Relaxed structures from a DFT study of an ordered monolayer of the amine C4H11N (R-NH2 → RNH2*, R = butyl) on bare Cu(111)

They can include metastable forms, forms that only their symmetry keeps from distorting, and reference structures, such as a clean host or a free molecule. Many lattices were held, and may come from another functional. Learned potentials proposed many of the starting structures, and made any amorphous part.

A slab (8 C, 28 Cu, 22 H and 2 N atoms), relaxed in rev-vdW-DF2 with the first 14 atoms held:
60
Lattice="-6.2938 6.5407 0 -3.7763 -2.1802 0 0 0 30" pbc="T T F"
Cu -3.776 -0.727 1
Cu -1.259 -0.727 1
Cu -5.035 1.453 1
Cu -2.518 1.453 1
Cu -8.811 3.634 1
Cu -6.294 3.634 1
Cu -3.776 3.634 1
Cu -2.518 -1.453 3.055
Cu -6.294 0.727 3.055
Cu -3.776 0.727 3.055
Cu -1.259 0.727 3.055
Cu -7.553 2.907 3.055
Cu -5.035 2.907 3.055
Cu -6.294 5.087 3.055
Cu -2.488 -0.018 5.149
Cu -6.272 2.162 5.147
Cu -7.544 4.368 5.143
Cu -5.022 4.351 5.103
Cu -5.025 0.015 5.153
Cu -3.782 2.164 5.16
Cu -6.299 6.522 5.157
Cu -3.76 -0.737 7.173
Cu -2.507 1.447 7.179
Cu -8.785 3.6 7.175
Cu -6.272 3.636 7.171
Cu -3.775 3.647 7.189
Cu -5.01 1.439 7.394
Cu -7.52 5.818 7.395
H -8.301 4.62 9.447
H -6.206 2.174 9.537
N -5.298 1.69 9.583
N -7.81 5.517 9.571
H -2.223 -0.334 9.844
H -2.26 1.964 9.942
H -4.601 2.374 9.9
H -5.903 4.849 10.101
H -4.358 0.026 10.423
C -5.357 0.503 10.443
C -6.744 5.393 10.577
H -6.375 6.408 10.805
H -7.525 3.658 11.581
C -5.804 0.756 11.882
H -6.815 1.213 11.872
C -7.186 4.676 11.853
H -2.708 0.916 12.235
H -8.071 5.193 12.275
H -5.136 1.503 12.355
H -5.226 4.044 12.502
H -4.815 -0.968 12.734
C -2.051 1.66 12.727
C -6.097 4.585 12.921
H -5.735 5.6 13.163
H -6.912 2.867 13.996
C -2.521 1.892 14.162
H -3.538 2.32 14.183
C -6.569 3.894 14.2
H -5.632 0.414 14.69
H -2.542 0.953 14.739
H -7.413 4.442 14.653
H -5.767 3.839 14.953

A slab (8 C, 28 Cu, 22 H and 2 N atoms), relaxed in rev-vdW-DF2 with the first 14 atoms held:
60
Lattice="-6.2938 6.5407 0 -3.7763 -2.1802 0 0 0 30" pbc="T T F"
Cu -3.776 -0.727 1
Cu -1.259 -0.727 1
Cu -5.035 1.453 1
Cu -2.518 1.453 1
Cu -8.811 3.634 1
Cu -6.294 3.634 1
Cu -3.776 3.634 1
Cu -2.518 -1.453 3.055
Cu -6.294 0.727 3.055
Cu -3.776 0.727 3.055
Cu -1.259 0.727 3.055
Cu -7.553 2.907 3.055
Cu -5.035 2.907 3.055
Cu -6.294 5.087 3.055
Cu -5.025 -0.011 5.128
Cu -2.506 -0.007 5.122
Cu -6.279 2.168 5.127
Cu -3.769 2.171 5.126
Cu -10.038 4.341 5.171
Cu -7.556 4.341 5.174
Cu -5.023 4.375 5.179
Cu -3.77 -0.712 7.211
Cu -1.258 -0.723 7.186
Cu -5.02 1.442 7.236
Cu -2.505 1.441 7.217
Cu -6.282 3.597 7.195
Cu -3.747 3.599 7.203
Cu -8.804 3.625 7.474
H -2.09 0.222 9.544
N -8.871 3.639 9.619
H -5.169 3.72 9.634
H -8.216 4.367 9.922
H -6.043 6.142 9.893
H -4.832 0.071 10.02
H -7.468 2.227 10.313
C -4.79 4.528 10.288
N -1.736 0.34 10.51
H -2.687 2.269 10.7
C -5.465 -0.392 10.8
H -2.431 -0.107 11.118
H -6.497 4.573 11.589
C -5.413 4.374 11.675
H -5.316 3.312 11.978
C -4.894 -0.09 12.181
H -4.643 0.986 12.221
H -3.944 -0.647 12.307
H -8.624 4.138 12.445
C -8.609 3.082 12.774
H -7.546 2.823 12.929
H -2.996 2.284 13.23
H -2.266 0.679 13.368
C -2.031 1.758 13.363
H -6.647 5.434 13.975
C -5.591 5.136 14.095
H -5.581 4.095 14.461
C -5.193 -0.033 14.708
H -4.977 1.048 14.747
H -4.244 -0.567 14.88
H -8.925 3.59 14.88
H -2.091 1.909 15.545

A slab (8 C, 28 Cu, 22 H and 2 N atoms), relaxed in rev-vdW-DF2 with the first 14 atoms held:
60
Lattice="-6.2938 6.5407 0 -3.7763 -2.1802 0 0 0 30" pbc="T T F"
Cu -3.776 -0.727 1
Cu -1.259 -0.727 1
Cu -5.035 1.453 1
Cu -2.518 1.453 1
Cu -8.811 3.634 1
Cu -6.294 3.634 1
Cu -3.776 3.634 1
Cu -2.518 -1.453 3.055
Cu -6.294 0.727 3.055
Cu -3.776 0.727 3.055
Cu -1.259 0.727 3.055
Cu -7.553 2.907 3.055
Cu -5.035 2.907 3.055
Cu -6.294 5.087 3.055
Cu -5.026 0.017 5.15
Cu -6.273 2.16 5.148
Cu -7.546 4.372 5.141
Cu -5.023 4.357 5.106
Cu -2.492 -0.014 5.152
Cu -3.784 2.169 5.161
Cu -6.301 6.527 5.154
Cu -3.764 -0.733 7.178
Cu -2.507 1.455 7.178
Cu -8.791 3.611 7.173
Cu -6.271 3.63 7.161
Cu -3.776 3.655 7.204
Cu -1.263 -0.721 7.391
Cu -5.035 1.466 7.393
H -6.417 4.899 9.447
H -3.968 0.843 9.583
N -4.884 1.311 9.598
N -7.297 5.426 9.555
H -8.02 4.747 9.823
H -5.58 0.602 9.853
H -4.011 -1.43 10.064
H -4.294 3.259 10.073
C -0.857 -0.035 10.537
C -4.891 2.447 10.534
H -5.93 2.825 10.588
H -1.854 0.419 10.693
H -5.535 5.647 11.667
H -3.328 1.719 11.829
C -4.363 2.105 11.928
C -6.539 6.07 11.867
H -7.139 5.243 12.294
H -3.318 -0.691 12.445
H -4.958 1.273 12.351
H -7.581 1.944 12.465
C -3.901 -1.519 12.888
C -4.365 3.278 12.908
H -5.402 3.635 13.045
H -1.131 1.074 13.092
H -8.535 4.18 14.028
H -2.716 2.593 14.164
C -9.548 4.58 14.2
C -3.765 2.918 14.267
H -4.322 2.094 14.741
H -6.362 5.966 14.687
H -3.168 -1.124 14.912
H -3.783 3.775 14.959

A slab (4 C, 16 Cu, 11 H and 1 N atoms), relaxed in rev-vdW-DF2 with the first 8 atoms held:
32
Lattice="-2.5175 4.3604 0 -3.7763 -2.1802 0 0 0 30" pbc="T T F"
Cu -3.776 -0.727 1
Cu -1.259 -0.727 1
Cu -5.035 1.453 1
Cu -2.518 1.453 1
Cu -2.517 -1.454 3.055
Cu -3.776 0.727 3.055
Cu -1.259 0.727 3.055
Cu -2.517 2.907 3.055
Cu -3.754 -2.149 5.134
Cu -4.997 0.002 5.14
Cu -3.75 2.194 5.1
Cu -2.51 0.006 5.156
Cu -4.991 1.479 7.152
Cu -2.487 1.494 7.181
Cu -3.729 3.643 7.159
Cu -3.75 -0.699 7.371
N -3.538 -0.869 9.54
H -2.569 -1.214 9.57
H -0.368 0.532 9.824
H -3.192 1.155 9.898
C -3.721 0.317 10.393
H -4.795 0.575 10.364
H -2.161 -0.13 11.82
C -3.233 0.153 11.831
H -2.879 2.258 12.187
H -3.766 -0.691 12.312
C -3.408 1.416 12.676
H -4.477 1.702 12.701
H -1.816 0.988 14.106
C -2.891 1.238 14.104
H -3.421 0.416 14.613
H -3.026 2.149 14.707

A slab (4 C, 16 Cu, 11 H and 1 N atoms), relaxed in rev-vdW-DF2 with the first 8 atoms held:
32
Lattice="5.035 0 0 2.5175 4.3604 0 0 0 30" pbc="T T F"
Cu 2.518 1.453 1
Cu 5.035 1.453 1
Cu 3.776 3.634 1
Cu 6.294 3.634 1
Cu 1.259 0.727 3.055
Cu 3.776 0.727 3.055
Cu 2.518 2.907 3.055
Cu 5.035 2.907 3.055
Cu 2.518 0 5.099
Cu 5.034 0.016 5.134
Cu 3.79 2.174 5.127
Cu 6.278 2.173 5.129
Cu 2.517 1.45 7.141
Cu 3.781 3.633 7.157
Cu 6.291 3.63 7.16
Cu 5.039 1.459 7.37
N 4.868 1.353 9.543
H 4.226 0.554 9.625
H 1.632 0.347 9.789
H 4.36 2.194 9.841
H 1.676 2.053 10.226
C 1.063 1.137 10.319
C 0.871 0.747 11.783
H 2.74 4.21 11.839
H 5.259 4.037 11.88
H 5.374 1.547 12.333
H 2.844 1.352 12.422
C 2.206 0.45 12.466
C 4.575 4.349 13.914
H 3.96 3.435 13.976
H 5.551 4.127 14.373
H 1.566 0.76 14.529

A slab (4 C, 16 Cu, 11 H and 1 N atoms), relaxed in rev-vdW-DF2 with the first 8 atoms held:
32
Lattice="5.035 0 0 2.5175 4.3604 0 0 0 30" pbc="T T F"
Cu 2.518 1.453 1
Cu 5.035 1.453 1
Cu 3.776 3.634 1
Cu 6.294 3.634 1
Cu 1.259 0.727 3.055
Cu 3.776 0.727 3.055
Cu 2.518 2.907 3.055
Cu 5.035 2.907 3.055
Cu 5.036 0.016 5.133
Cu 3.79 2.174 5.13
Cu 6.278 2.173 5.132
Cu 5.037 4.359 5.1
Cu 2.512 1.448 7.146
Cu 3.783 3.641 7.157
Cu 6.298 3.632 7.161
Cu 5.053 1.449 7.369
H 3.812 2.131 9.416
N 4.645 1.534 9.514
H 4.31 0.596 9.76
H 6.178 2.849 10.048
H 2.079 0.585 10.322
C 5.562 2.066 10.536
C 1.432 0.993 11.121
H 5 2.548 11.357
H 0.811 0.148 11.479
H 2.872 2.386 11.925
H 3.848 0.06 12.259
C 2.252 1.546 12.289
C 3.144 0.514 12.973
H 1.562 1.98 13.035
H 5.06 4.059 13.409
H 3.734 0.965 13.787

A slab (4 C, 20 Cu, 11 H and 1 N atoms), relaxed in rev-vdW-DF2 with the first 10 atoms held:
36
Lattice="-5.035 4.3604 0 -3.7763 -2.1802 0 0 0 30" pbc="T T F"
Cu -3.776 -0.727 1
Cu -1.259 -0.727 1
Cu -7.552 1.453 1
Cu -5.035 1.453 1
Cu -2.518 1.453 1
Cu -2.518 -1.453 3.055
Cu -6.294 0.727 3.055
Cu -3.776 0.727 3.055
Cu -1.259 0.727 3.055
Cu -5.035 2.907 3.055
Cu -6.3 2.163 5.112
Cu -5.039 4.333 5.116
Cu -5.055 -0.035 5.164
Cu -2.521 -0.003 5.176
Cu -3.762 2.149 5.157
Cu -3.779 -0.78 7.187
Cu -7.559 1.445 7.197
Cu -5.056 1.431 7.167
Cu -6.278 3.585 7.224
Cu -2.514 1.412 7.417
H -3.721 2.136 9.501
N -2.865 1.57 9.573
H -3.63 -0.373 9.692
H -1.157 -0.499 9.967
H -5.934 -0.017 10.021
C -3.101 0.341 10.356
C -1.805 -0.282 10.841
H -7.57 2.058 10.963
H -3.747 0.536 11.234
H -1.266 0.446 11.477
H -5.07 2.054 11.466
C -7.099 2.799 11.633
C -5.83 2.216 12.245
H -2.8 -1.359 12.434
H -6.019 1.253 12.747
H -5.391 2.902 12.987

A slab (4 C, 20 Cu, 11 H and 1 N atoms), relaxed in rev-vdW-DF2 with the first 10 atoms held:
36
Lattice="-5.035 4.3604 0 -3.7763 -2.1802 0 0 0 30" pbc="T T F"
Cu -3.776 -0.727 1
Cu -1.259 -0.727 1
Cu -7.552 1.453 1
Cu -5.035 1.453 1
Cu -2.518 1.453 1
Cu -2.518 -1.453 3.055
Cu -6.294 0.727 3.055
Cu -3.776 0.727 3.055
Cu -1.259 0.727 3.055
Cu -5.035 2.907 3.055
Cu -6.298 2.161 5.117
Cu -3.783 2.169 5.117
Cu -3.777 -2.173 5.172
Cu -5.019 -0.022 5.161
Cu -2.536 -0.022 5.161
Cu -7.543 1.41 7.223
Cu -5.049 1.449 7.211
Cu -2.528 1.444 7.175
Cu -6.294 3.592 7.179
Cu -3.796 -0.771 7.42
H -2.496 -0.554 9.626
N -3.514 -0.443 9.559
H -3.704 0.568 9.576
H -5.422 3.402 9.861
H -1.488 1.163 10.549
C -4.173 -1.131 10.683
H -7.72 1.671 10.69
C -5.046 3.942 10.755
H -5.555 1.268 11.24
H -3.919 -0.646 11.646
C -5.538 3.286 12.043
H -4.06 1.692 12.107
C -5.157 1.811 12.113
H -6.637 3.394 12.118
H -5.123 3.826 12.915
H -5.544 1.323 13.023

A slab (4 C, 20 Cu, 11 H and 1 N atoms), relaxed in rev-vdW-DF2 with the first 10 atoms held:
36
Lattice="-5.035 4.3604 0 -3.7763 -2.1802 0 0 0 30" pbc="T T F"
Cu -3.776 -0.727 1
Cu -1.259 -0.727 1
Cu -7.552 1.453 1
Cu -5.035 1.453 1
Cu -2.518 1.453 1
Cu -2.518 -1.453 3.055
Cu -6.294 0.727 3.055
Cu -3.776 0.727 3.055
Cu -1.259 0.727 3.055
Cu -5.035 2.907 3.055
Cu -6.3 2.163 5.121
Cu -5.036 4.335 5.115
Cu -5.052 -0.023 5.161
Cu -2.515 0.003 5.161
Cu -3.762 2.155 5.169
Cu -3.771 -0.776 7.166
Cu -7.562 1.445 7.23
Cu -5.049 1.438 7.193
Cu -6.281 3.587 7.211
Cu -2.537 1.421 7.391
N -2.278 1.469 9.545
H -5.038 -0.838 9.553
H -3.091 -0.432 9.808
H -6.245 0.252 9.843
C -2.935 0.479 10.42
H -3.928 0.881 10.681
H -5.245 4.164 10.709
H -6.253 2.73 10.768
C -5.941 3.608 11.366
C -2.146 0.096 11.673
H -1.858 1.006 12.235
H -2.813 -0.48 12.342
H -4.291 2.591 12.387
C -5.208 3.155 12.627
H -5.849 2.506 13.247
H -4.915 4.016 13.251
